Relaxed structures from a DFT study of anatase TiO2 with 2 Al for Ti and 2 Cl for O in 8 formula units; lowest arrangement found, stress-free

They can include metastable forms, forms that only their symmetry keeps from distorting, and reference structures, such as a clean host or a free molecule. Many lattices were held, and may come from another functional. Learned potentials proposed many of the starting structures, and made any amorphous part.

A crystal, started in the anatase structure (AlTi3O7Cl), loosely relaxed in PBEsol with the lattice free:
{"group": "P2_1", "cell": {"a": 5.658, "b": 9.394, "c": 5.721, "beta": 101.25}, "sites": [["Al", "2a", 0.0397, 0.2575, 0.7269], ["Cl", "2a", 0.3084, 0.7262, 0.0148], ["O", "2a", 0.0238, 0.0543, 0.7523], ["O", "2a", 0.0391, 0.4622, 0.7368], ["O", "2a", 0.1949, 0.2867, 0.0411], ["O", "2a", 0.2403, 0.7904, 0.494], ["O", "2a", 0.256, 0.2201, 0.5372], ["O", "2a", 0.431, 0.0501, 0.2871], ["O", "2a", 0.4772, 0.4578, 0.2621], ["Ti", "2a", 0.1791, 0.489, 0.0625], ["Ti", "2a", 0.244, 0.0034, 0.501], ["Ti", "2a", 0.4521, 0.243, 0.3154]]}

A crystal, started in the anatase structure (2 Al, 2 Cl, 14 O and 6 Ti atoms), loosely relaxed in PBEsol with the lattice free:
24
Lattice="3.6783 4.3083 -0.0129 3.6588 -4.2897 0.0063 0.0083 0.0236 -9.2284" pbc="T T T"
Ti 3.716 -4.141 -9.177
Ti 3.631 0.39 -9.155
O 3.824 -2.375 -8.866
O 3.565 2.174 -8.785
O 3.8 -0.198 -7.407
O 7.187 0.014 -7.248
Ti 3.659 -1.982 -7.041
Ti 3.65 2.555 -6.904
O 1.819 -1.917 -6.567
O 1.859 1.88 -6.616
O 3.665 -2.213 -5.012
O 3.658 2.233 -4.961
Al 1.851 -1.894 -4.652
Ti 1.826 1.67 -4.733
Cl 5.375 0.015 -4.592
O 1.872 -0.077 -4.169
O 1.887 -2.128 -2.744
Cl 5.374 -2.105 -2.39
Al 1.858 -0.346 -2.246
Ti 5.501 0.403 -2.235
O 3.695 4.26 -1.95
O 3.645 0.129 -1.934
O 1.866 -0.257 -0.336
O 5.489 0.242 -0.348

A crystal, started in the anatase structure (AlTi3O7Cl), loosely relaxed in PBEsol with the lattice free:
{"group": "Cm", "cell": {"a": 8.583, "b": 7.349, "c": 9.221, "beta": 90.27}, "sites": [["Al", "2a", 0.0281, 0, 0.9954], ["Al", "2a", 0.2094, 0, 0.257], ["Cl", "2a", 0.003, 0.5, 0.2405], ["Cl", "2a", 0.249, 0.5, 0.003], ["O", "2a", 0.0017, 0, 0.2024], ["O", "2a", 0.0248, 0, 0.7875], ["O", "2a", 0.2219, 0, 0.4644], ["O", "2a", 0.2396, 0, 0.048], ["O", "2a", 0.2765, 0.5, 0.4635], ["O", "2a", 0.4678, 0, 0.7827], ["O", "4b", 0.2375, 0.2683, 0.7079], ["O", "4b", 0.2537, 0.2475, 0.2906], ["O", "4b", 0.4868, 0.2327, 0.5427], ["O", "4b", 0.4988, 0.2489, 0.9589], ["Ti", "2a", 0.2948, 0.5, 0.2588], ["Ti", "2a", 0.4429, 0, 0.9867], ["Ti", "4b", 0.0316, 0.251, 0.744], ["Ti", "4b", 0.2802, 0.2438, 0.5071]]}

A crystal, started in the anatase structure (2 Al, 2 Cl, 14 O and 6 Ti atoms), loosely relaxed in PBEsol with the lattice free:
24
Lattice="4.3037 3.6488 0.037 4.3174 -3.6628 0.0318 -0.0851 -0.0064 -9.3256" pbc="T T T"
O 3.858 -1.884 -8.978
O 4.362 1.798 -8.997
O 4.254 -3.656 -7.362
O 4.123 -0.074 -7.408
Al 3.727 -1.876 -7.124
Ti 4.464 1.741 -7.052
Cl 6.379 -1.774 -6.8
O 6.271 1.736 -6.548
O 4.206 1.731 -5.031
Cl 4.19 -1.761 -4.847
Al 2.393 1.788 -4.554
Ti 5.997 1.756 -4.535
O 2.014 -0.021 -4.261
O 6.469 -0.049 -4.223
O 2.327 1.808 -2.698
O 6.154 1.758 -2.591
Ti 2.239 -0.033 -2.277
Ti 6.778 -0.032 -2.215
O 3.998 -0.21 -1.959
O 4.254 -3.573 -1.866
O 6.167 -0.198 -0.477
O 2.06 0.161 -0.342
Ti 4.377 -0.082 -0.134
Ti 0.303 0.036 -0.017

A crystal, started in the anatase structure (AlTi3O7Cl), loosely relaxed in PBEsol with the lattice free:
{"group": "Cm", "cell": {"a": 8.631, "b": 7.32, "c": 9.281, "beta": 90.35}, "sites": [["Al", "2a", 0.1937, 0, 0.7632], ["Al", "2a", 0.4633, 0.5, 0.4912], ["Cl", "2a", 0.0046, 0.5, 0.7435], ["Cl", "2a", 0.253, 0, 0.5198], ["O", "2a", 0.0233, 0.5, 0.2864], ["O", "2a", 0.2109, 0, 0.9629], ["O", "2a", 0.2538, 0.5, 0.5395], ["O", "2a", 0.2732, 0.5, 0.9658], ["O", "2a", 0.471, 0.5, 0.2845], ["O", "2a", 0.4928, 0.5, 0.6983], ["O", "4b", 0.0046, 0.2476, 0.4577], ["O", "4b", 0.2334, 0.2305, 0.2066], ["O", "4b", 0.2504, 0.2451, 0.7921], ["O", "4b", 0.4825, 0.2276, 0.0434], ["Ti", "2a", 0.0442, 0.5, 0.4903], ["Ti", "2a", 0.2858, 0.5, 0.7559], ["Ti", "4b", 0.029, 0.244, 0.2421], ["Ti", "4b", 0.2776, 0.2425, 0.0071]]}

A crystal, started in the anatase structure (AlTi3O7Cl), relaxed in PBEsol with the lattice free:
{"group": "P-1", "cell": {"a": 5.221, "b": 5.227, "c": 12.028, "alpha": 86.02, "beta": 85.26, "gamma": 89.26}, "sites": [["Al", "2i", 0.3597, 0.5395, 0.2915], ["Cl", "2i", 0.0788, 0.7807, 0.4031], ["O", "2i", 0.0964, 0.3131, 0.2693], ["O", "2i", 0.112, 0.361, 0.9356], ["O", "2i", 0.1887, 0.8607, 0.8573], ["O", "2i", 0.3386, 0.0896, 0.0644], ["O", "2i", 0.3701, 0.5824, 0.1373], ["O", "2i", 0.4058, 0.1898, 0.7306], ["O", "2i", 0.4309, 0.6927, 0.6467], ["Ti", "2i", 0.1068, 0.3575, 0.104], ["Ti", "2i", 0.2004, 0.9027, 0.7003], ["Ti", "2i", 0.3935, 0.1428, 0.8959]]}

A crystal, started in the anatase structure (AlTi3O7Cl), relaxed in r2SCAN+rVV10 with the lattice free:
{"group": "P-1", "cell": {"a": 5.232, "b": 5.251, "c": 11.334, "alpha": 94.14, "beta": 95.42, "gamma": 90.02}, "sites": [["Al", "2i", 0.1458, 0.964, 0.3061], ["Cl", "2i", 0.4276, 0.725, 0.4199], ["O", "2i", 0.0529, 0.8047, 0.6273], ["O", "2i", 0.0879, 0.3077, 0.7154], ["O", "2i", 0.1284, 0.9223, 0.143], ["O", "2i", 0.1666, 0.4143, 0.0689], ["O", "2i", 0.3028, 0.6426, 0.8492], ["O", "2i", 0.3901, 0.142, 0.9311], ["O", "2i", 0.4125, 0.1867, 0.2837], ["Ti", "2i", 0.105, 0.3579, 0.8912], ["Ti", "2i", 0.2877, 0.5988, 0.6814], ["Ti", "2i", 0.3968, 0.1435, 0.1086]]}

A crystal, started in the anatase structure (AlTi3O7Cl), relaxed in LDA with the lattice free:
{"group": "P-1", "cell": {"a": 5.238, "b": 5.247, "c": 10.844, "alpha": 92.53, "beta": 94.18, "gamma": 91.13}, "sites": [["Al", "2i", 0.1309, 0.9464, 0.3129], ["Cl", "2i", 0.4124, 0.7145, 0.4292], ["O", "2i", 0.0691, 0.8272, 0.6225], ["O", "2i", 0.1017, 0.3258, 0.7062], ["O", "2i", 0.1287, 0.9061, 0.1448], ["O", "2i", 0.1587, 0.4045, 0.0711], ["O", "2i", 0.3144, 0.647, 0.8462], ["O", "2i", 0.3872, 0.1411, 0.928], ["O", "2i", 0.3972, 0.1754, 0.2908], ["Ti", "2i", 0.1109, 0.3662, 0.8903], ["Ti", "2i", 0.3018, 0.618, 0.6703], ["Ti", "2i", 0.3931, 0.1376, 0.1093]]}
